Relaxed structures from a DFT study of an interstitial O2 molecule in amorphous In-Ga-Zn oxide (In:Ga:Zn = 3:2:1)

They can include metastable forms and reference structures, such as a clean host or a free molecule. Learned potentials proposed many of the starting structures, and made any amorphous part.

A periodic cell (Ga24In36O104Zn12, net moment 2 μB), relaxed in r2SCAN:
176
Lattice="13.0773 0 0 0 13.0773 0 0 0 13.0773" pbc="T T T"
O 10.555 0.207 0.029
In 1.612 0.604 0.018
O 7.236 1.071 0.055
In 1.075 3.9 0.306
O 5.305 6.728 0.496
In 10.562 9.4 0.548
O 0.88 10.432 0.551
Ga 11.847 1.199 0.75
In 8.718 12.763 0.846
In 8.873 5.224 0.93
O 12.562 8.182 0.943
O 2.926 4.809 1.064
O 3.178 8.912 1.077
O 2.806 12.37 1.213
O 1.926 2.196 1.349
O 7.658 11.078 1.362
O 0.078 0.134 1.518
O 4.877 1.431 1.477
Zn 7.692 8.499 1.519
Ga 1.245 8.746 1.576
In 6.795 2.39 1.717
O 5.417 4.025 1.813
O 11.353 2.356 2.118
O 0.199 4.571 2.077
O 10.949 10.888 2.062
O 10.426 5.814 2.152
In 12.365 6.447 2.215
O 7.816 6.633 2.184
In 3.621 2.947 2.327
O 8.459 3.628 2.329
In 12.952 11.309 2.307
O 1.364 7.045 2.423
O 9.539 8.672 2.437
O 6.052 9.226 2.38
Zn 4.261 12.865 2.365
In 5.92 5.927 2.505
O 8.908 0.726 2.582
Ga 2.649 5.765 2.641
Ga 4.301 8.647 2.619
Ga 9.678 2.364 2.862
Zn 1.349 0.823 2.961
O 4.142 6.848 3.135
Ga 12.602 3.304 3.166
O 0.81 9.644 3.159
Ga 6.809 10.846 3.151
O 5.869 12.461 3.3
Ga 10.033 10.108 3.515
O 3.204 0.993 3.612
In 9.48 6.88 3.751
O 6.618 2.228 3.859
O 2.932 4.317 3.863
O 8.584 11.133 3.979
O 0.619 2.188 4.058
O 3.681 9.582 4.074
O 0.688 12.244 4.118
O 11.806 7.039 4.21
O 6.282 5.15 4.428
Zn 9.244 13.043 4.373
Ga 6.259 0.621 4.631
O 11.701 3.924 4.591
Zn 12.834 8.669 4.615
Zn 2.02 10.572 4.596
O 9.418 2.272 4.672
In 7.828 3.781 4.771
O 11.207 9.78 4.877
O 6.282 10.419 5.015
Zn 1.786 3.329 5.115
O 9.254 5.35 5.183
O 10.916 13.041 5.338
Ga 3.283 0.487 5.357
O 8.746 8.257 5.353
Ga 4.874 9.379 5.505
Ga 12.74 12.759 5.541
In 4.743 5.769 5.603
O 5.682 7.703 5.649
O 7.694 0.008 5.688
In 11.821 5.547 5.826
O 4.975 0.907 5.918
In 11.076 2.309 5.918
O 1.066 9.415 5.893
O 2.907 11.871 5.869
Zn 7.811 10.992 5.959
O 2.924 6.44 6.095
O 2.474 1.809 6.429
Ga 7.305 7.944 6.472
O 12.751 1.239 6.619
In 10.322 8.94 6.609
O 0.9 3.8 6.806
O 0.234 6.604 6.771
Zn 2.391 8.122 6.766
O 7.991 3.327 6.902
O 3.866 9.489 7.074
O 9.364 10.824 7.113
O 12.668 11.682 7.06
O 4.88 4.32 7.208
O 10.973 3.911 7.255
Zn 1.721 5.441 7.261
O 10.769 6.925 7.257
In 7.918 1.18 7.403
In 9.338 5.263 7.371
Ga 0.505 10.124 7.541
Ga 0.942 2.133 7.59
In 4.207 2.194 7.581
O 7.647 6.455 7.558
Ga 3.494 11.374 7.557
In 10.774 12.355 7.64
O 10 1.238 7.657
O 7.131 9.301 7.731
O 11.918 9.237 8.028
Zn 6.587 3.71 8.102
Ga 12.551 7.428 8.229
O 6.097 1.676 8.347
O 1.261 8.485 8.393
O 5.144 11.271 8.416
O 3.664 0.202 8.547
O 1.916 11.05 8.586
O 7.64 12.686 8.878
O 2.358 5.917 8.976
O 5.253 7.231 8.957
Ga 5.591 12.959 9.019
In 5.405 9.314 9.111
In 8.37 10.628 9.085
In 10.351 2.716 9.152
In 4.304 5.269 9.18
Ga 6.941 6.629 9.242
O 0.913 1.41 9.306
O 3.592 3.208 9.286
O 9.661 4.809 9.453
O 6.444 4.819 9.639
O 10.449 11.558 9.574
O 9.536 8.979 9.746
O 12.534 6.676 9.923
Zn 11.281 9.773 9.947
In 2.072 12.771 9.932
O 8.445 2.53 10.132
O 12.114 3.372 10.084
In 2.076 9.213 10.147
O 11.046 0.942 10.44
O 6.904 9.982 10.469
Ga 12.719 1.71 10.747
O 5.839 0.146 10.799
In 11.361 5.165 10.832
In 1.632 5.59 10.824
O 7.835 6.806 10.799
O 13.062 9.514 10.775
In 7.783 0.791 10.903
O 4.076 9.094 10.877
Ga 3.316 2.657 10.981
In 8.138 4.54 10.982
O 3.908 5.636 11.303
Ga 9 8.12 11.268
O 2.163 11.031 11.319
Ga 10.561 12.414 11.332
O 3.029 0.846 11.524
O 1.824 3.596 11.46
O 0.372 12.835 11.461
O 1.837 7.612 11.693
O 8.645 12.13 11.744
In 12.758 7.679 11.925
O 4.793 2.801 12.042
Ga 0.192 10.987 11.954
O 10.684 7.952 12.089
O 9.799 5.233 12.16
O 11.357 10.889 12.157
O 13.05 5.51 12.257
In 3.933 7.53 12.269
O 10.439 2.841 12.439
In 6.989 10.701 12.388
In 5.06 0.695 12.608
O 12.964 2.092 12.624
In 5.087 4.696 12.841
O 8.401 9.054 12.817
O 9.361 2.611 12.949
O 7.23 4.411 12.861
In 3.28 10.767 13.043
O 5.174 11.579 12.979

A periodic cell (Ga24In36O104Zn12, net moment 2 μB), relaxed in HSE06:
176
Lattice="13.0773 0 0 0 13.0773 0 0 0 13.0773" pbc="T T T"
O 10.552 0.205 0.044
In 1.615 0.6 0.013
O 7.224 1.095 0.069
In 1.063 3.892 0.299
O 5.283 6.73 0.493
In 10.568 9.398 0.55
O 0.866 10.433 0.558
Ga 11.857 1.185 0.758
In 8.699 12.799 0.84
In 8.879 5.233 0.921
O 12.575 8.163 0.932
O 2.898 4.807 1.064
O 3.176 8.934 1.067
O 2.83 12.375 1.175
O 1.916 2.193 1.332
O 7.655 11.115 1.352
O 0.087 0.121 1.518
O 4.867 1.447 1.482
Zn 7.687 8.477 1.523
Ga 1.244 8.746 1.573
In 6.776 2.411 1.714
O 5.407 4.035 1.795
O 0.138 4.57 2.032
O 11.35 2.342 2.124
O 10.413 5.848 2.146
O 10.977 10.84 2.068
In 12.358 6.454 2.22
O 7.798 6.612 2.189
In 3.596 2.969 2.286
O 8.471 3.604 2.264
In 12.96 11.304 2.31
O 1.359 7.044 2.423
O 9.526 8.661 2.442
O 6.052 9.244 2.359
Zn 4.247 12.89 2.376
In 5.908 5.914 2.517
O 8.949 0.703 2.591
Ga 2.652 5.774 2.635
Ga 4.306 8.655 2.599
Ga 9.668 2.357 2.856
Zn 1.33 0.829 2.97
O 4.145 6.86 3.107
Ga 6.811 10.854 3.141
Ga 12.581 3.319 3.158
O 0.819 9.647 3.155
O 5.859 12.459 3.31
Ga 10.03 10.091 3.511
O 3.181 0.98 3.618
O 6.665 2.221 3.843
O 2.908 4.308 3.828
In 9.472 6.872 3.754
O 0.61 2.214 4.035
O 8.589 11.123 3.969
O 3.695 9.578 4.063
O 0.657 12.242 4.125
O 11.816 7.031 4.211
O 6.245 5.115 4.432
Zn 9.251 13.032 4.375
Ga 6.263 0.629 4.623
O 11.722 3.944 4.608
Zn 12.835 8.678 4.603
Zn 2.031 10.562 4.609
O 9.434 2.302 4.664
In 7.817 3.776 4.793
O 11.197 9.764 4.875
O 6.295 10.401 5.005
Zn 1.784 3.321 5.107
O 9.212 5.352 5.175
Ga 3.29 0.489 5.362
O 8.753 8.251 5.37
O 10.899 13.035 5.37
Ga 4.883 9.371 5.494
Ga 12.719 12.754 5.551
O 7.692 0.013 5.683
In 4.773 5.776 5.656
O 5.7 7.7 5.662
In 11.845 5.559 5.832
O 4.978 0.94 5.896
In 11.072 2.324 5.92
O 1.058 9.418 5.903
Zn 7.822 10.996 5.939
O 2.922 11.875 5.873
O 2.95 6.436 6.119
O 2.484 1.8 6.443
Ga 7.316 7.953 6.49
O 12.749 1.254 6.592
In 10.33 8.939 6.604
O 0.929 3.791 6.814
O 0.242 6.595 6.797
Zn 2.389 8.124 6.773
O 7.983 3.313 6.904
O 3.865 9.491 7.046
O 9.36 10.811 7.116
O 12.649 11.688 7.074
O 10.964 3.915 7.248
O 4.887 4.322 7.234
O 10.777 6.925 7.231
Zn 1.734 5.437 7.279
In 7.914 1.167 7.398
In 9.348 5.269 7.36
Ga 0.5 10.132 7.547
Ga 0.941 2.122 7.58
In 4.204 2.187 7.597
O 7.669 6.462 7.565
Ga 3.485 11.35 7.559
In 10.755 12.35 7.644
O 9.989 1.234 7.668
O 7.126 9.296 7.757
O 11.916 9.235 8.027
Zn 6.587 3.686 8.123
Ga 12.554 7.436 8.235
O 6.097 1.66 8.327
O 1.261 8.497 8.407
O 5.103 11.249 8.469
O 3.668 0.201 8.551
O 1.907 11.061 8.585
O 7.617 12.675 8.871
O 2.37 5.891 9.001
O 5.271 7.231 8.971
Ga 5.579 12.947 9.027
In 5.421 9.308 9.149
In 8.367 10.623 9.085
In 10.339 2.71 9.152
In 4.318 5.268 9.194
Ga 6.956 6.624 9.242
O 0.909 1.4 9.298
O 3.636 3.203 9.309
O 9.662 4.799 9.44
O 6.462 4.822 9.644
O 10.427 11.564 9.57
O 9.532 8.996 9.764
O 12.488 6.695 9.923
In 2.078 12.771 9.935
Zn 11.278 9.787 9.955
O 8.453 2.53 10.146
O 12.089 3.354 10.083
In 2.065 9.207 10.162
O 11.05 0.928 10.444
O 6.912 10.002 10.485
Ga 12.714 1.698 10.741
O 5.827 0.211 10.792
In 11.364 5.155 10.815
In 1.662 5.583 10.847
O 7.857 6.815 10.789
O 13.06 9.508 10.794
In 7.769 0.799 10.888
O 4.064 9.069 10.871
Ga 3.324 2.658 10.996
In 8.157 4.557 10.977
O 3.923 5.637 11.306
Ga 9.005 8.132 11.279
O 2.172 11.017 11.318
Ga 10.551 12.417 11.337
O 3.028 0.849 11.523
O 1.834 3.598 11.469
O 0.394 12.821 11.462
O 1.837 7.602 11.692
O 8.634 12.167 11.746
In 12.752 7.665 11.919
Ga 0.192 10.984 11.963
O 4.778 2.809 12.079
O 10.684 7.968 12.104
O 9.815 5.223 12.155
O 13.058 5.503 12.219
O 11.352 10.896 12.15
In 3.928 7.525 12.265
In 7.008 10.71 12.399
O 10.469 2.828 12.476
In 5.061 0.701 12.618
O 12.967 2.07 12.617
O 7.238 4.453 12.838
In 5.117 4.71 12.826
O 8.4 9.06 12.828
O 9.366 2.602 12.86
O 5.183 11.583 12.93
In 3.297 10.775 13.027

A periodic cell (Ga24In36O104Zn12, charge -1, net moment 1 μB), relaxed in r2SCAN:
176
Lattice="13.0773 0 0 0 13.0773 0 0 0 13.0773" pbc="T T T"
O 10.206 3.313 0.058
In 1.092 3.912 0.284
O 5.349 6.718 0.455
In 10.569 9.467 0.554
O 0.945 10.444 0.563
Ga 11.772 1.343 0.689
In 9.002 5.176 0.835
In 8.706 12.809 0.808
O 12.594 8.181 0.956
O 2.937 4.818 1.051
O 3.218 8.917 1.07
O 2.829 12.403 1.182
O 1.938 2.214 1.313
O 7.734 11.063 1.345
O 4.927 1.427 1.449
O 0.025 0.193 1.452
Zn 7.729 8.452 1.505
Ga 1.275 8.77 1.591
In 6.854 2.378 1.711
O 5.465 4.024 1.738
O 0.218 4.574 2.062
O 10.48 5.839 2.108
O 7.876 6.592 2.139
O 10.959 10.916 2.095
O 11.393 2.304 2.222
In 12.415 6.458 2.231
In 3.659 2.956 2.269
O 8.464 3.669 2.331
In 12.961 11.365 2.282
Zn 4.288 12.874 2.345
O 1.411 7.064 2.439
O 9.567 8.688 2.449
O 6.103 9.224 2.377
O 8.798 0.809 2.53
In 5.975 5.909 2.464
Ga 2.699 5.778 2.623
Ga 4.345 8.654 2.61
Ga 9.685 2.399 2.849
Zn 1.32 0.835 2.938
O 4.2 6.85 3.1
Ga 12.644 3.313 3.173
O 0.799 9.67 3.156
Ga 6.855 10.842 3.156
O 5.898 12.451 3.279
Ga 10.053 10.121 3.536
O 3.199 0.981 3.561
In 9.497 6.875 3.712
O 6.569 2.247 3.849
O 3.011 4.328 3.842
O 0.698 2.234 4.049
O 8.611 11.159 3.99
O 3.707 9.593 4.057
O 0.706 12.245 4.117
O 11.822 7.056 4.202
Zn 9.239 0.005 4.327
O 6.304 5.171 4.406
Ga 6.271 0.625 4.618
O 9.38 2.315 4.649
O 11.722 3.936 4.58
Zn 12.826 8.696 4.613
Zn 2.018 10.573 4.584
In 7.822 3.786 4.753
O 11.051 0.198 4.881
O 11.212 9.8 4.91
O 6.333 10.424 5.032
Zn 1.866 3.35 5.102
O 9.281 5.361 5.156
Ga 3.267 0.466 5.301
O 8.777 8.265 5.354
Ga 4.9 9.398 5.496
Ga 12.661 12.72 5.517
In 4.75 5.769 5.573
O 5.692 7.71 5.614
O 7.715 0.03 5.674
In 11.103 2.259 5.823
In 11.803 5.558 5.805
O 2.906 11.858 5.849
O 4.956 0.865 5.875
O 1.048 9.434 5.904
Zn 7.863 11.035 5.998
O 2.925 6.452 6.053
O 2.482 1.786 6.394
Ga 7.318 7.935 6.438
O 12.75 1.187 6.622
In 10.325 8.961 6.648
O 0.92 3.782 6.775
O 0.235 6.589 6.757
Zn 2.391 8.128 6.755
O 8.006 3.319 6.879
O 3.862 9.488 7.048
O 12.536 11.646 7.054
O 10.944 3.85 7.217
O 4.869 4.282 7.153
Zn 1.732 5.432 7.209
O 10.776 6.901 7.248
O 9.415 10.861 7.195
In 9.33 5.243 7.339
In 7.97 1.152 7.437
Ga 0.949 2.106 7.54
In 4.207 2.143 7.549
O 7.64 6.431 7.513
Ga 3.481 11.377 7.544
O 10.06 1.145 7.561
Ga 0.467 10.116 7.558
O 7.125 9.276 7.711
Zn 6.579 3.639 8.064
O 11.911 9.196 8.086
In 10.859 12.366 8.07
Ga 12.563 7.393 8.229
O 6.091 1.602 8.269
O 1.268 8.47 8.387
O 5.138 11.241 8.39
O 3.667 0.164 8.524
O 1.882 11.057 8.563
O 5.215 7.195 8.834
O 2.357 5.878 8.935
O 7.68 12.616 8.876
In 10.362 2.701 9.046
Ga 5.639 12.907 8.994
In 4.303 5.23 9.13
In 5.391 9.278 9.078
In 8.382 10.465 9.121
Ga 6.9 6.599 9.182
O 0.944 1.414 9.271
O 3.613 3.17 9.259
O 9.668 4.797 9.441
O 6.435 4.762 9.578
O 9.43 8.685 9.714
O 8.394 2.42 9.816
O 10.4 11.296 9.78
O 12.558 6.632 9.925
In 2.108 12.78 9.927
O 12.077 3.323 10.057
In 2.072 9.223 10.138
Zn 11.191 9.48 10.085
O 11.151 0.702 10.162
O 6.835 10.018 10.458
Ga 12.712 1.655 10.683
O 5.857 0.191 10.757
In 11.339 5.121 10.847
In 1.619 5.581 10.777
O 7.602 6.777 10.813
O 4.071 9.047 10.824
O 0.024 9.541 10.797
In 7.83 0.771 10.866
In 8.16 4.527 10.912
Ga 3.339 2.666 10.969
O 3.949 5.618 11.259
Ga 9.088 7.761 11.336
O 2.216 11.042 11.314
O 1.846 3.614 11.44
Ga 10.576 12.375 11.386
O 0.421 12.854 11.42
O 3.05 0.864 11.524
O 1.862 7.569 11.677
O 8.649 12.097 11.767
O 9.887 3.118 11.867
O 10.863 8.343 11.89
O 4.821 2.81 12.02
O 9.744 5.924 12.007
In 12.818 7.665 11.957
Ga 0.24 11.004 11.963
O 13.021 5.487 12.25
In 3.963 7.501 12.233
In 7.053 10.615 12.397
O 11.472 11.06 12.377
O 12.933 2.129 12.547
In 5.099 0.697 12.578
O 7.339 4.378 12.796
In 5.201 4.704 12.762
O 8.464 8.922 12.809
O 10.452 0.436 12.971
In 3.321 10.783 13.05
O 5.232 11.566 12.963
In 1.596 0.623 13.076
O 7.287 1.138 13.052

A periodic cell (Ga24In36O104Zn12, charge -1, net moment 1 μB), relaxed in HSE06:
176
Lattice="13.0773 0 0 0 13.0773 0 0 0 13.0773" pbc="T T T"
In 1.613 0.615 0.003
In 1.086 3.905 0.282
O 5.305 6.729 0.473
In 10.577 9.473 0.553
O 0.932 10.448 0.564
Ga 11.796 1.313 0.7
In 8.985 5.187 0.846
In 8.691 12.854 0.795
O 12.618 8.163 0.944
O 2.926 4.815 1.045
O 3.217 8.943 1.062
O 2.847 12.399 1.17
O 1.944 2.211 1.295
O 7.73 11.114 1.331
O 0.042 0.18 1.46
O 4.924 1.434 1.455
Zn 7.729 8.445 1.513
Ga 1.283 8.764 1.586
In 6.832 2.379 1.742
O 5.45 4.024 1.763
O 0.173 4.575 2.022
O 10.467 5.864 2.092
O 10.998 10.872 2.096
O 11.374 2.349 2.171
In 12.411 6.462 2.223
O 7.854 6.591 2.165
In 3.637 2.959 2.259
O 8.451 3.666 2.297
In 12.981 11.354 2.282
O 1.413 7.054 2.431
O 6.11 9.254 2.358
Zn 4.293 12.889 2.36
O 8.803 0.821 2.527
In 5.967 5.893 2.499
O 9.559 8.687 2.451
Ga 2.709 5.78 2.619
Ga 4.359 8.659 2.587
Ga 9.675 2.413 2.828
Zn 1.325 0.829 2.941
O 4.205 6.862 3.081
O 0.815 9.664 3.149
Ga 6.865 10.86 3.15
Ga 12.625 3.326 3.159
O 5.906 12.459 3.307
Ga 10.057 10.116 3.531
O 3.194 0.974 3.57
In 9.492 6.873 3.709
O 2.972 4.311 3.806
O 6.607 2.244 3.865
O 0.687 2.244 4.009
O 3.736 9.601 4.037
O 8.627 11.175 3.971
O 0.709 12.234 4.105
O 11.823 7.049 4.187
Zn 9.247 0.038 4.325
O 6.29 5.151 4.434
Ga 6.291 0.633 4.646
O 9.413 2.353 4.629
O 11.768 3.939 4.61
Zn 12.831 8.699 4.594
Zn 2.039 10.557 4.59
In 7.826 3.783 4.783
O 11.064 0.206 4.872
O 11.204 9.774 4.905
O 6.362 10.409 5.032
Zn 1.845 3.336 5.095
O 9.293 5.362 5.152
Ga 3.278 0.462 5.31
O 8.782 8.258 5.356
Ga 4.914 9.401 5.482
Ga 12.677 12.733 5.497
O 5.71 7.715 5.625
O 7.743 0.063 5.7
In 4.803 5.778 5.666
In 11.114 2.257 5.828
In 11.778 5.577 5.795
O 4.959 0.873 5.869
O 1.055 9.417 5.899
O 2.91 11.859 5.856
Zn 7.886 11.082 5.967
O 2.961 6.434 6.086
O 2.5 1.779 6.402
Ga 7.332 7.949 6.446
O 12.784 1.196 6.584
In 10.332 8.934 6.634
O 0.956 3.766 6.793
O 0.218 6.567 6.765
Zn 2.408 8.124 6.756
O 8.002 3.329 6.881
O 3.859 9.496 7.011
O 12.543 11.64 7.017
O 10.931 3.822 7.235
O 4.897 4.279 7.203
Zn 1.728 5.433 7.226
O 10.763 6.886 7.246
O 9.408 10.815 7.177
In 9.324 5.205 7.345
O 10.107 1.097 7.541
In 8.005 1.151 7.518
Ga 0.962 2.092 7.541
O 7.658 6.425 7.495
Ga 0.472 10.11 7.542
In 4.205 2.133 7.564
Ga 3.463 11.355 7.552
O 7.121 9.226 7.775
In 10.834 12.296 7.979
Zn 6.6 3.58 8.132
O 11.917 9.196 8.063
O 6.072 1.568 8.245
Ga 12.565 7.399 8.225
O 1.273 8.467 8.39
O 3.657 0.151 8.527
O 5.071 11.203 8.474
O 1.861 11.055 8.563
O 5.208 7.186 8.843
O 7.623 12.54 8.84
O 2.363 5.836 8.961
Ga 5.632 12.881 9
In 10.378 2.663 9.055
Ga 6.901 6.612 9.143
In 5.405 9.264 9.135
In 8.37 10.466 9.12
In 4.314 5.217 9.155
O 0.939 1.413 9.278
O 3.657 3.156 9.286
O 9.641 4.753 9.459
O 8.395 2.24 9.577
O 6.47 4.78 9.596
O 9.463 8.747 9.738
O 10.398 11.346 9.744
O 12.52 6.659 9.92
In 2.11 12.778 9.932
O 12.043 3.329 10.099
In 2.064 9.219 10.14
Zn 11.211 9.537 10.095
O 11.158 0.746 10.229
O 6.853 10.012 10.493
O 5.861 0.248 10.749
Ga 12.722 1.671 10.701
In 11.337 5.144 10.817
In 1.644 5.575 10.801
O 7.63 6.853 10.759
O 4.056 9.022 10.823
O 0.029 9.537 10.807
In 7.827 0.789 10.86
Ga 3.344 2.662 10.987
In 8.152 4.693 10.956
O 3.949 5.619 11.27
Ga 9.098 7.825 11.337
O 2.227 11.028 11.31
O 1.851 3.61 11.45
Ga 10.579 12.4 11.376
O 0.449 12.844 11.441
O 3.056 0.86 11.527
O 1.86 7.565 11.671
O 9.57 3.023 11.843
O 8.648 12.144 11.756
In 12.819 7.658 11.948
O 10.867 8.329 11.924
O 9.745 5.92 11.999
Ga 0.241 11.004 11.969
O 4.802 2.824 12.06
O 13.03 5.488 12.214
In 3.952 7.501 12.232
O 11.458 11.045 12.327
In 7.066 10.644 12.407
In 5.107 0.712 12.58
O 12.938 2.121 12.561
O 7.295 4.504 12.804
In 5.163 4.715 12.801
O 8.472 8.947 12.823
O 5.235 11.582 12.928
O 10.474 0.399 13.013
O 10.047 3.281 13.023
In 3.334 10.796 13.037
O 7.276 1.173 13.055

A periodic cell (Ga24In36O104Zn12, charge -2), relaxed in r2SCAN:
176
Lattice="13.0773 0 0 0 13.0773 0 0 0 13.0773" pbc="T T T"
O 7.327 1.138 0.14
In 1.139 3.909 0.277
O 5.321 6.729 0.514
In 10.596 9.483 0.546
O 0.906 10.445 0.557
Ga 11.831 1.369 0.658
In 9.048 5.096 0.808
O 12.592 8.175 0.937
In 8.814 12.761 0.905
O 2.979 4.828 1.026
O 3.234 8.929 1.063
O 2.902 12.321 1.098
O 1.989 2.2 1.281
O 7.752 11.058 1.341
O 0.057 0.198 1.444
O 4.925 1.423 1.406
Zn 7.75 8.479 1.497
Ga 1.28 8.792 1.567
In 6.837 2.389 1.775
O 5.455 4.025 1.793
O 11.395 2.415 2.117
O 0.304 4.584 2.078
O 10.518 5.791 2.083
O 7.913 6.6 2.119
O 10.946 10.948 2.081
In 12.446 6.449 2.202
In 3.67 2.922 2.299
O 8.49 3.645 2.307
In 12.958 11.365 2.275
Zn 4.328 12.844 2.284
O 1.444 7.072 2.389
O 9.61 8.681 2.421
O 6.138 9.234 2.44
In 6.011 5.926 2.469
O 8.865 0.783 2.6
Ga 2.722 5.776 2.611
Ga 4.366 8.655 2.61
Zn 1.342 0.813 2.924
Ga 9.719 2.387 2.853
O 4.215 6.853 3.121
O 0.801 9.664 3.146
Ga 12.664 3.323 3.152
Ga 6.892 10.85 3.239
O 5.933 12.464 3.262
O 3.222 0.929 3.528
Ga 10.049 10.113 3.531
In 9.514 6.867 3.669
O 3.012 4.323 3.829
O 6.572 2.288 3.875
O 0.727 2.228 3.998
O 3.723 9.625 4.038
O 8.629 11.157 3.961
O 0.741 12.229 4.099
O 11.842 7.051 4.17
O 6.36 5.218 4.421
Zn 9.288 13.009 4.375
Ga 6.306 0.642 4.605
O 9.435 2.391 4.647
O 11.813 3.921 4.607
Zn 12.847 8.68 4.601
Zn 2.024 10.568 4.585
O 11.119 0.23 4.794
In 7.866 3.816 4.774
O 11.238 9.792 4.88
Zn 1.855 3.349 5.09
O 6.334 10.504 5.125
O 9.374 5.386 5.162
Ga 3.293 0.435 5.282
O 8.788 8.262 5.309
Ga 4.896 9.445 5.492
Ga 12.692 12.719 5.493
O 7.767 0.118 5.638
In 4.78 5.802 5.583
O 5.69 7.757 5.586
O 4.976 0.841 5.844
In 11.135 2.258 5.839
In 11.729 5.573 5.787
O 1.067 9.408 5.899
O 2.912 11.847 5.873
O 2.936 6.48 6.038
O 2.507 1.783 6.342
Ga 7.323 8.003 6.392
Zn 7.584 11.258 6.397
O 12.808 1.176 6.59
In 10.325 8.973 6.613
O 0.966 3.771 6.784
O 0.181 6.563 6.782
Zn 2.433 8.145 6.787
O 8.014 3.387 6.873
O 3.882 9.536 7.047
O 12.537 11.61 6.999
O 10.942 3.851 7.235
O 4.878 4.319 7.156
Zn 1.725 5.458 7.171
O 9.443 10.833 7.18
O 10.736 6.917 7.273
In 9.308 5.235 7.385
O 10.129 1.099 7.492
In 8 1.156 7.489
Ga 0.993 2.093 7.526
In 4.218 2.152 7.511
O 7.629 6.482 7.461
Ga 0.467 10.083 7.553
Ga 3.448 11.367 7.594
O 7.066 9.297 7.719
In 10.867 12.321 8.013
Zn 6.581 3.602 8.086
O 11.925 9.171 8.087
O 6.072 1.624 8.233
Ga 12.483 7.332 8.26
O 7.362 12.268 8.275
O 1.302 8.461 8.403
O 3.687 0.212 8.474
O 1.82 11.077 8.556
O 2.354 5.861 8.913
O 5.154 7.235 8.858
O 4.814 11.202 8.864
Ga 5.676 12.895 9.027
In 10.372 2.7 9.068
Ga 6.864 6.649 9.106
In 8.4 10.428 9.093
O 3.625 3.173 9.239
In 4.293 5.227 9.155
In 5.392 9.277 9.219
O 0.979 1.417 9.258
O 8.423 2.055 9.426
O 6.455 4.806 9.549
O 9.623 4.783 9.473
O 9.468 8.685 9.676
O 10.363 11.325 9.763
In 2.144 12.784 9.903
O 12.531 6.542 9.959
O 12.102 3.319 10.073
Zn 11.207 9.521 10.07
O 11.194 0.71 10.182
In 2.075 9.218 10.157
O 6.912 10.009 10.485
O 6.163 0.325 10.728
Ga 12.755 1.652 10.679
In 1.471 5.555 10.684
O 7.544 6.919 10.743
O 0.027 9.553 10.794
Ga 3.364 2.682 10.951
In 8.104 4.776 10.96
O 4.055 9.086 11.033
In 11.255 4.937 11.1
In 8.044 1.196 11.233
O 3.975 5.609 11.269
Ga 9.078 7.835 11.318
O 2.207 11.054 11.292
O 1.87 3.637 11.418
Ga 10.57 12.414 11.37
O 0.465 12.876 11.421
O 3.115 0.861 11.485
O 9.392 3.009 11.55
O 1.821 7.523 11.637
O 8.675 12.233 11.773
In 12.784 7.648 11.931
O 10.871 8.407 11.863
O 4.863 2.817 11.988
O 9.665 6.058 12.006
Ga 0.247 11.022 11.956
O 12.999 5.469 12.315
In 3.883 7.439 12.306
In 7.145 10.718 12.373
O 11.475 11.11 12.359
In 5.167 0.706 12.507
O 13.006 2.135 12.538
O 10.236 3.509 12.674
O 7.273 4.485 12.827
In 5.142 4.701 12.822
O 8.49 8.972 12.802
In 3.446 10.723 12.916
O 5.298 11.623 12.859
O 10.465 0.501 12.984
In 1.668 0.584 13.068
